Relaxed structures from a DFT study of CHF3 adsorbed on amorphous InGaZnO4 with 6.9 OH per nm²

They can include metastable forms and reference structures, such as a clean host or a free molecule. Learned potentials proposed many of the starting structures, and made any amorphous part.

A slab (CF3Ga12H15In12O55Zn12), relaxed in r2SCAN+rVV10 with the first 49 atoms held:
110
Lattice="10.829 0 0 0.3179 10.7511 0 0 0 29" pbc="T T F"
H 6.159 1.301 5.038
H 9.985 6.903 5
O 6.706 1.677 5.732
H 1.831 8.44 5.737
O 10.09 6.826 5.95
H 6.772 5.285 6.134
O 8.868 9.608 6.05
O 2.513 8.651 6.381
H 3.297 10.146 6.561
Zn 3.717 7.121 6.902
Zn 6.086 3.032 7.03
O 6.423 4.947 6.963
O 2.601 5.678 7.016
In 7.698 0.346 7.124
Zn 0.766 6.134 7.088
Ga 9.493 8.29 7.071
O 3.888 10.652 7.162
O 5.386 7.717 7.442
O 4.489 2.702 8.114
O 0.259 7.92 8.051
O 1.716 3.176 8.243
Zn 1.709 9.127 8.236
Ga 4.83 9.322 8.173
O 7.258 2.042 8.269
In 2.622 1.39 8.402
H 9.552 5.044 8.396
O 10.501 5.272 8.447
O 8.415 7.617 8.45
O 6.345 10.305 8.376
In 3.377 4.463 8.578
In 6.727 6.307 8.645
O 9.246 10.389 8.787
O 0.994 0.127 8.881
O 3.435 8.629 9.243
In 5.629 1.426 9.6
O 8.09 4.944 9.619
O 4.987 5.459 9.582
Ga 10.218 0.599 9.681
O 9.913 2.411 9.734
Zn 8.079 2.971 9.749
In 10.23 7.105 9.838
In 7.68 9.351 9.783
In 0.573 3.853 9.89
O 3.678 0.929 10.12
O 2.184 5.177 10.183
Zn 4.381 7.154 10.381
O 6.287 7.765 10.385
O 6.467 2.804 10.964
Zn 2.419 8.977 10.968
O 0.556 8.512 10.882
O 6.589 0.077 10.973
O 1.536 2.359 11.117
O 10.402 5.542 11.209
Zn 5.674 4.57 11.287
Ga 8.68 4.988 11.43
O 9.961 0.344 11.524
O 8.753 8.315 11.476
Ga 2.893 1.19 11.863
O 3.304 7.321 11.903
Ga 7.09 7.538 12.071
Ga 10.272 9.338 12.091
O 8.915 3.314 12.19
O 7.185 5.714 12.217
In 2.311 5.433 12.277
O 3.052 10.109 12.316
In 10.753 2.18 12.45
In 6.532 1.249 12.609
O 4.258 4.598 12.646
O 4.449 1.653 12.878
O 6.001 8.44 13.211
Zn 4.088 8.612 13.17
O 1.626 1.334 13.45
O 0.975 4.061 13.532
Ga 4.736 3.246 13.76
O 1.308 6.604 13.794
O 10.76 9.61 13.846
O 6.607 2.948 14.018
Ga 8.408 3.378 13.99
O 7.385 0.007 14.083
Zn 1.857 10.303 14.185
H 1.838 7.293 14.252
O 9.712 2.105 14.428
O 9.13 4.955 14.559
Ga 6.915 9.188 14.64
Zn 9.185 0.307 14.728
Ga 0.232 5.367 14.744
O 2.85 8.702 14.704
O 8.272 7.965 14.824
In 1.537 2.566 15.091
O 3.652 3.128 15.281
Zn 10.248 8.453 15.319
F 4.423 6.209 15.385
H 3.328 8.786 15.538
Ga 8.536 6.348 15.647
H 3.761 3.854 15.908
O 1.42 0.691 16.02
O 10.364 6.682 15.973
O 5.665 9.292 15.959
O 1.007 4.296 16.166
H 5.532 10.191 16.271
O 9.997 10.116 16.384
H 0.624 0.454 16.518
C 4.417 6.411 16.715
O 7.278 5.909 16.849
F 3.266 7.013 17.04
H 5.287 6.98 17.03
H 0.657 4.419 17.051
H 9.352 10.051 17.093
H 7.362 5.009 17.173
F 4.398 5.183 17.293

A slab (CF3Ga12H15In12O55Zn12), relaxed in r2SCAN+rVV10 with the first 49 atoms held:
110
Lattice="10.829 0 0 0.3179 10.7511 0 0 0 29" pbc="T T F"
H 6.159 1.301 5.038
H 9.985 6.903 5
O 6.706 1.677 5.732
H 1.831 8.44 5.737
O 10.09 6.826 5.95
H 6.772 5.285 6.134
O 8.868 9.608 6.05
O 2.513 8.651 6.381
H 3.297 10.146 6.561
Zn 3.717 7.121 6.902
Zn 6.086 3.032 7.03
O 6.423 4.947 6.963
O 2.601 5.678 7.016
In 7.698 0.346 7.124
Zn 0.766 6.134 7.088
Ga 9.493 8.29 7.071
O 3.888 10.652 7.162
O 5.386 7.717 7.442
O 4.489 2.702 8.114
O 0.259 7.92 8.051
O 1.716 3.176 8.243
Zn 1.709 9.127 8.236
Ga 4.83 9.322 8.173
O 7.258 2.042 8.269
In 2.622 1.39 8.402
H 9.552 5.044 8.396
O 10.501 5.272 8.447
O 8.415 7.617 8.45
O 6.345 10.305 8.376
In 3.377 4.463 8.578
In 6.727 6.307 8.645
O 9.246 10.389 8.787
O 0.994 0.127 8.881
O 3.435 8.629 9.243
In 5.629 1.426 9.6
O 8.09 4.944 9.619
O 4.987 5.459 9.582
Ga 10.218 0.599 9.681
O 9.913 2.411 9.734
Zn 8.079 2.971 9.749
In 10.23 7.105 9.838
In 7.68 9.351 9.783
In 0.573 3.853 9.89
O 3.678 0.929 10.12
O 2.184 5.177 10.183
Zn 4.381 7.154 10.381
O 6.287 7.765 10.385
O 6.467 2.804 10.964
Zn 2.419 8.977 10.968
O 0.566 8.498 10.887
O 6.587 0.079 10.971
O 1.543 2.357 11.109
O 10.399 5.535 11.212
Zn 5.682 4.581 11.287
Ga 8.679 4.973 11.442
O 8.769 8.32 11.444
O 9.967 0.337 11.52
Ga 2.896 1.19 11.863
O 3.298 7.319 11.903
Ga 7.118 7.548 12.084
Ga 10.28 9.333 12.088
O 8.9 3.283 12.187
O 7.184 5.72 12.213
In 2.302 5.435 12.275
O 3.049 10.106 12.323
In 10.756 2.171 12.429
In 6.542 1.266 12.596
O 4.263 4.617 12.65
O 4.45 1.651 12.886
Zn 4.099 8.614 13.148
O 6.002 8.492 13.181
O 1.64 1.335 13.445
O 0.975 4.072 13.516
Ga 4.728 3.249 13.748
O 1.335 6.596 13.842
O 10.808 9.612 13.834
O 6.6 2.952 14.017
Ga 8.414 3.338 14.003
O 7.437 0.042 14.053
Zn 1.892 10.292 14.183
H 1.864 7.286 14.296
O 9.768 2.104 14.416
O 9.129 4.94 14.479
O 8.348 7.931 14.483
Ga 7.005 9.198 14.568
Zn 9.23 0.315 14.739
Ga 0.203 5.359 14.735
O 2.925 8.695 14.739
In 1.493 2.563 15.078
O 3.617 3.238 15.269
Zn 10.25 8.419 15.251
Ga 8.456 6.36 15.458
H 3.422 8.796 15.56
H 3.578 4.093 15.715
O 10.266 6.664 15.942
O 1.42 0.682 16.004
O 5.99 9.111 16.07
O 0.964 4.287 16.172
O 9.959 10.049 16.356
H 0.653 0.437 16.539
O 7.027 5.923 16.451
H 5.953 9.945 16.548
F 8.077 2.867 16.663
H 6.238 3.667 16.658
H 6.519 6.72 16.65
F 6.284 1.655 16.87
H 0.484 4.329 17.005
C 6.802 2.866 17.129
H 9.311 10.004 17.064
F 6.861 3.016 18.453

A slab (CF3Ga12H15In12O55Zn12), relaxed in r2SCAN+rVV10 with the first 49 atoms held:
110
Lattice="10.829 0 0 0.3179 10.7511 0 0 0 29" pbc="T T F"
H 6.159 1.301 5.038
H 9.985 6.903 5
O 6.706 1.677 5.732
H 1.831 8.44 5.737
O 10.09 6.826 5.95
H 6.772 5.285 6.134
O 8.868 9.608 6.05
O 2.513 8.651 6.381
H 3.297 10.146 6.561
Zn 3.717 7.121 6.902
Zn 6.086 3.032 7.03
O 6.423 4.947 6.963
O 2.601 5.678 7.016
In 7.698 0.346 7.124
Zn 0.766 6.134 7.088
Ga 9.493 8.29 7.071
O 3.888 10.652 7.162
O 5.386 7.717 7.442
O 4.489 2.702 8.114
O 0.259 7.92 8.051
O 1.716 3.176 8.243
Zn 1.709 9.127 8.236
Ga 4.83 9.322 8.173
O 7.258 2.042 8.269
In 2.622 1.39 8.402
H 9.552 5.044 8.396
O 10.501 5.272 8.447
O 8.415 7.617 8.45
O 6.345 10.305 8.376
In 3.377 4.463 8.578
In 6.727 6.307 8.645
O 9.246 10.389 8.787
O 0.994 0.127 8.881
O 3.435 8.629 9.243
In 5.629 1.426 9.6
O 8.09 4.944 9.619
O 4.987 5.459 9.582
Ga 10.218 0.599 9.681
O 9.913 2.411 9.734
Zn 8.079 2.971 9.749
In 10.23 7.105 9.838
In 7.68 9.351 9.783
In 0.573 3.853 9.89
O 3.678 0.929 10.12
O 2.184 5.177 10.183
Zn 4.381 7.154 10.381
O 6.287 7.765 10.385
O 6.467 2.804 10.964
Zn 2.419 8.977 10.968
O 0.568 8.499 10.884
O 6.595 0.08 10.969
O 1.537 2.356 11.112
O 10.398 5.535 11.213
Zn 5.67 4.577 11.293
Ga 8.676 4.975 11.439
O 8.771 8.32 11.439
O 9.962 0.338 11.52
Ga 2.895 1.19 11.86
O 3.3 7.318 11.905
Ga 7.122 7.548 12.086
Ga 10.282 9.334 12.085
O 8.904 3.29 12.191
O 7.179 5.718 12.213
In 2.292 5.442 12.278
O 3.043 10.107 12.326
In 10.754 2.167 12.437
In 6.549 1.265 12.593
O 4.243 4.6 12.656
O 4.462 1.643 12.856
O 6 8.497 13.18
Zn 4.097 8.614 13.151
O 1.637 1.344 13.451
O 0.995 4.079 13.533
Ga 4.724 3.238 13.745
O 1.293 6.616 13.821
O 10.814 9.629 13.828
O 6.595 2.95 14.019
Ga 8.408 3.341 14.002
O 7.425 0.052 14.075
Zn 1.9 10.305 14.184
H 1.845 7.284 14.283
O 9.754 2.104 14.419
O 8.367 7.93 14.429
O 9.12 4.936 14.506
Ga 7.019 9.19 14.559
Zn 9.229 0.315 14.744
Ga 0.201 5.359 14.748
O 2.913 8.694 14.735
In 1.52 2.586 15.084
Zn 10.279 8.419 15.229
O 3.654 3.151 15.289
Ga 8.465 6.387 15.449
H 3.389 8.763 15.57
O 10.27 6.679 15.942
O 1.479 0.701 16.019
H 4.096 2.635 15.975
O 6.047 9.054 16.089
O 0.888 4.259 16.184
O 9.978 10.041 16.349
O 7.05 6.021 16.487
H 0.719 0.455 16.562
H 6.536 6.828 16.627
H 6.031 9.864 16.607
F 7.935 2.711 16.718
H 6.403 4.014 16.8
F 5.872 2.051 16.945
H 0.391 4.282 17.005
H 9.345 9.983 17.069
C 6.732 3.063 17.223
F 6.855 3.128 18.548

A slab (CF3Ga12H15In12O55Zn12), relaxed in r2SCAN+rVV10 with the first 49 atoms held:
110
Lattice="10.829 0 0 0.3179 10.7511 0 0 0 29" pbc="T T F"
H 6.159 1.301 5.038
H 9.985 6.903 5
O 6.706 1.677 5.732
H 1.831 8.44 5.737
O 10.09 6.826 5.95
H 6.772 5.285 6.134
O 8.868 9.608 6.05
O 2.513 8.651 6.381
H 3.297 10.146 6.561
Zn 3.717 7.121 6.902
Zn 6.086 3.032 7.03
O 6.423 4.947 6.963
O 2.601 5.678 7.016
In 7.698 0.346 7.124
Zn 0.766 6.134 7.088
Ga 9.493 8.29 7.071
O 3.888 10.652 7.162
O 5.386 7.717 7.442
O 4.489 2.702 8.114
O 0.259 7.92 8.051
O 1.716 3.176 8.243
Zn 1.709 9.127 8.236
Ga 4.83 9.322 8.173
O 7.258 2.042 8.269
In 2.622 1.39 8.402
H 9.552 5.044 8.396
O 10.501 5.272 8.447
O 8.415 7.617 8.45
O 6.345 10.305 8.376
In 3.377 4.463 8.578
In 6.727 6.307 8.645
O 9.246 10.389 8.787
O 0.994 0.127 8.881
O 3.435 8.629 9.243
In 5.629 1.426 9.6
O 8.09 4.944 9.619
O 4.987 5.459 9.582
Ga 10.218 0.599 9.681
O 9.913 2.411 9.734
Zn 8.079 2.971 9.749
In 10.23 7.105 9.838
In 7.68 9.351 9.783
In 0.573 3.853 9.89
O 3.678 0.929 10.12
O 2.184 5.177 10.183
Zn 4.381 7.154 10.381
O 6.287 7.765 10.385
O 6.467 2.804 10.964
Zn 2.419 8.977 10.968
O 0.567 8.502 10.882
O 6.587 0.077 10.972
O 1.539 2.357 11.11
O 10.398 5.538 11.213
Zn 5.677 4.577 11.292
Ga 8.677 4.975 11.437
O 8.771 8.322 11.434
O 9.961 0.343 11.519
Ga 2.894 1.192 11.862
O 3.297 7.317 11.903
Ga 7.125 7.547 12.087
Ga 10.279 9.338 12.078
O 8.905 3.299 12.203
O 7.186 5.719 12.218
In 2.302 5.429 12.278
O 3.047 10.106 12.325
In 10.753 2.177 12.435
In 6.534 1.259 12.598
O 4.259 4.608 12.656
O 4.446 1.647 12.882
Zn 4.099 8.611 13.145
O 6.001 8.493 13.184
O 1.639 1.34 13.447
O 0.958 4.066 13.52
Ga 4.726 3.24 13.758
O 1.344 6.578 13.849
O 10.814 9.625 13.819
O 6.594 2.94 14.002
Ga 8.401 3.332 14.012
O 7.424 0.04 14.071
Zn 1.895 10.297 14.176
H 1.874 7.274 14.294
O 9.756 2.096 14.422
O 8.377 7.907 14.402
O 9.114 4.901 14.585
Ga 7.035 9.173 14.558
Zn 9.225 0.31 14.743
O 2.916 8.689 14.732
Ga 0.211 5.344 14.757
In 1.486 2.558 15.088
Zn 10.291 8.415 15.216
O 3.609 3.189 15.268
Ga 8.48 6.395 15.467
H 3.379 8.762 15.573
H 3.663 3.969 15.831
O 10.295 6.681 15.932
O 1.415 0.668 16.002
O 6.114 9.004 16.116
O 0.958 4.269 16.196
O 9.956 10.024 16.344
H 0.649 0.419 16.537
O 7.097 6.119 16.576
H 6.031 9.824 16.61
H 6.615 6.952 16.688
F 7.905 2.607 16.756
H 0.397 4.249 16.978
H 9.311 9.958 17.053
H 7.464 4.367 17.637
C 8.027 3.446 17.807
F 9.344 3.714 17.953
F 7.625 2.789 18.897

A slab (Ga12H14In12O55Zn12), relaxed in r2SCAN+rVV10 with the first 49 atoms held:
105
Lattice="10.829 0 0 0.3179 10.7511 0 0 0 29" pbc="T T F"
H 6.159 1.301 5.038
H 9.985 6.903 5
O 6.706 1.677 5.732
H 1.831 8.44 5.737
O 10.09 6.826 5.95
H 6.772 5.285 6.134
O 8.868 9.608 6.05
O 2.513 8.651 6.381
H 3.297 10.146 6.561
Zn 3.717 7.121 6.902
Zn 6.086 3.032 7.03
O 6.423 4.947 6.963
O 2.601 5.678 7.016
In 7.698 0.346 7.124
Zn 0.766 6.134 7.088
Ga 9.493 8.29 7.071
O 3.888 10.652 7.162
O 5.386 7.717 7.442
O 4.489 2.702 8.114
O 0.259 7.92 8.051
O 1.716 3.176 8.243
Zn 1.709 9.127 8.236
Ga 4.83 9.322 8.173
O 7.258 2.042 8.269
In 2.622 1.39 8.402
H 9.552 5.044 8.396
O 10.501 5.272 8.447
O 8.415 7.617 8.45
O 6.345 10.305 8.376
In 3.377 4.463 8.578
In 6.727 6.307 8.645
O 9.246 10.389 8.787
O 0.994 0.127 8.881
O 3.435 8.629 9.243
In 5.629 1.426 9.6
O 8.09 4.944 9.619
O 4.987 5.459 9.582
Ga 10.218 0.599 9.681
O 9.913 2.411 9.734
Zn 8.079 2.971 9.749
In 10.23 7.105 9.838
In 7.68 9.351 9.783
In 0.573 3.853 9.89
O 3.678 0.929 10.12
O 2.184 5.177 10.183
Zn 4.381 7.154 10.381
O 6.287 7.765 10.385
O 6.467 2.804 10.964
Zn 2.419 8.977 10.968
O 0.557 8.509 10.885
O 6.583 0.075 10.969
O 1.541 2.36 11.117
O 10.403 5.54 11.209
Zn 5.676 4.574 11.287
Ga 8.683 4.982 11.433
O 9.965 0.341 11.525
O 8.758 8.313 11.478
Ga 2.894 1.187 11.866
O 3.304 7.322 11.902
Ga 7.094 7.535 12.067
Ga 10.277 9.337 12.099
O 8.91 3.301 12.187
O 7.185 5.712 12.212
In 2.31 5.435 12.276
O 3.055 10.106 12.319
In 10.754 2.178 12.443
In 6.545 1.258 12.6
O 4.266 4.613 12.655
O 4.453 1.653 12.883
O 6.01 8.431 13.212
Zn 4.099 8.615 13.166
O 1.623 1.323 13.45
O 0.968 4.067 13.521
Ga 4.741 3.247 13.756
O 1.33 6.599 13.819
O 10.779 9.595 13.855
O 7.443 0.007 14.027
O 6.61 2.945 14.022
Ga 8.411 3.383 13.991
Zn 1.884 10.285 14.201
H 1.854 7.287 14.284
O 9.731 2.125 14.44
O 9.122 4.981 14.514
Ga 6.909 9.229 14.625
Zn 9.219 0.315 14.722
Ga 0.211 5.375 14.734
O 2.906 8.69 14.741
O 8.244 7.997 14.881
In 1.51 2.567 15.081
O 3.631 3.193 15.271
Zn 10.219 8.46 15.34
H 3.466 8.845 15.516
Ga 8.494 6.344 15.642
H 3.668 3.991 15.811
O 5.595 9.529 15.839
O 1.431 0.695 16.016
O 10.33 6.677 15.97
H 5.54 10.455 16.091
O 0.986 4.297 16.162
O 10.012 10.136 16.39
H 0.646 0.449 16.527
O 7.199 5.814 16.755
H 0.582 4.388 17.028
H 7.359 4.94 17.122
H 9.359 10.087 17.094
